Relaxed crystal structures

FeAl2I8 (C2/m), relaxed in r2SCAN+U+rVV10:
{"group": "C2/m", "cell": {"a": 14.386, "b": 8.678, "c": 6.797, "beta": 87.76}, "sites": [["Fe", "2a", 0, 0, 0], ["Al", "4i", 0.1724, 0, 0.3796], ["I", "4i", 0.1714, 0, 0.7573], ["I", "4i", 0.3401, 0, 0.268], ["I", "8j", 0.082, 0.2285, 0.2397]]}

FeI2 (C2/m), relaxed in r2SCAN+U+rVV10:
{"group": "C2/m", "cell": {"a": 6.944, "b": 4.125, "c": 6.772, "beta": 90.64}, "sites": [["Fe", "2a", 0, 0, 0], ["I", "4i", 0.3324, 0, 0.2402]]}

FeI3 (R-3), relaxed in r2SCAN+U+rVV10:
{"group": "R-3", "cell": {"a": 6.994, "c": 19.963}, "sites": [["Fe", "6c", 0, 0, 0.3337], ["I", "18f", 0.3516, 0.0014, 0.0803]]}

FeNbI6 (C2), relaxed in r2SCAN+U+rVV10:
{"group": "C2", "cell": {"a": 6.978, "b": 12.458, "c": 7.044, "beta": 107.57}, "sites": [["Fe", "2a", 0, 0.162, 0], ["Nb", "2a", 0, 0.8393, 0], ["I", "4c", 0.23, 0.997, 0.2425], ["I", "4c", 0.2563, 0.3258, 0.2434], ["I", "4c", 0.2492, 0.6742, 0.2387]]}

FeTiI4 (P-1), relaxed in r2SCAN+U+rVV10:
{"group": "P-1", "cell": {"a": 4.102, "b": 6.825, "c": 7.131, "alpha": 90.26, "beta": 90.83, "gamma": 90.12}, "sites": [["Fe", "1a", 0, 0, 0], ["Ti", "1f", 0.5, 0, 0.5], ["I", "2i", 0.0043, 0.2469, 0.6705], ["I", "2i", 0.4953, 0.2393, 0.162]]}

CsFeI4 (I41/a), relaxed in r2SCAN+U+rVV10:
{"group": "I4_1/a", "origin": 2, "cell": {"a": 7.776, "c": 18.62}, "sites": [["Fe", "4a", 0, 0.25, 0.125], ["Cs", "4b", 0, 0.25, 0.625], ["I", "16f", 0.1245, 0.0107, 0.2039]]}
